Computed properties of MoPtS2Se2 (P-6m2)

This crystal was modelled from MoVS2Se2 (Amm2; itself a constructed crystal) by replacing V by Pt.

rVV10: plane-wave DFT (our DFT code), gave the structure
HSE06+D3(BJ): hybrid DFT (our DFT code), relaxed for itself
r2SCAN+D3(BJ): meta-GGA DFT (our DFT code), relaxed for itself

Computing times, on virtual CPUs of a shared Intel Xeon server
Method | k-points | One run
rVV10 (our DFT code) | 3×12×12 | 89 s on 1 CPU
r2SCAN+D3(BJ) (our DFT code) | 3×12×12 | 85 s on 1 CPU
HSE06+D3(BJ) (our DFT code) | 3×10×10 | 2.1 min on 4 CPUs
One run is the wall time to compute the 6-atom cell from scratch, at fixed geometry with those k-points, plus any analysis of its bands, orbitals and charges, which differs between methods.

rVV10: This metal's shear constants change too much with the k-mesh or smearing to give. The formation energy's elemental references include the S8 molecule. HSE06+D3(BJ) (our DFT code): In tests on layered crystals, this functional made a layer's own lattice about 1% too small, and put the layers about 3% too close. HSE06+D3(BJ) tends to make a metal's bands too wide and its moments too large, so a GGA is often nearer to measurement. The density of states is a broadened average over interpolated bands, and can be 20% or more from the value at the Fermi level itself. The geometry comes from the rVV10 functional, which tends to make lattice constants too large, by up to about 3%.

data_MoPtS2Se2
_symmetry_space_group_name_H-M 'P-6m2'
_symmetry_Int_Tables_number 187
_cell_length_a 3.416
_cell_length_b 3.416
_cell_length_c 12.281
_cell_angle_alpha 90
_cell_angle_beta 90
_cell_angle_gamma 120
loop_
_atom_site_label
_atom_site_fract_x
_atom_site_fract_y
_atom_site_fract_z
S1 0.6667 0.3333 0.1207
Pt1 0 0 0
Se1 0 0 0.3643
Mo1 0.6667 0.3333 0.5

Property | Method and value
Formation energy (eV/atom) | rVV10 gives −0.229, HSE06+D3(BJ) gives −0.270, r2SCAN+D3(BJ) gives −0.296
Volume per atom (Å³) | rVV10 gives 20.69, HSE06+D3(BJ) gives 18.43, r2SCAN+D3(BJ) gives 19.90
Density of states at E_F (states/eV per atom) | rVV10 gives 0.53, HSE06+D3(BJ) gives 0.36, r2SCAN+D3(BJ) gives 0.46
Highest phonon at Γ (cm⁻¹) | rVV10 gives 310, r2SCAN+D3(BJ) gives 341

It has no band gap in rVV10, and the states at the Fermi level are mainly S p and Pt d. It has none in HSE06+D3(BJ) either. BEEF-vdW in the program VASP disagrees on the volume per atom, giving 22.17 Å³.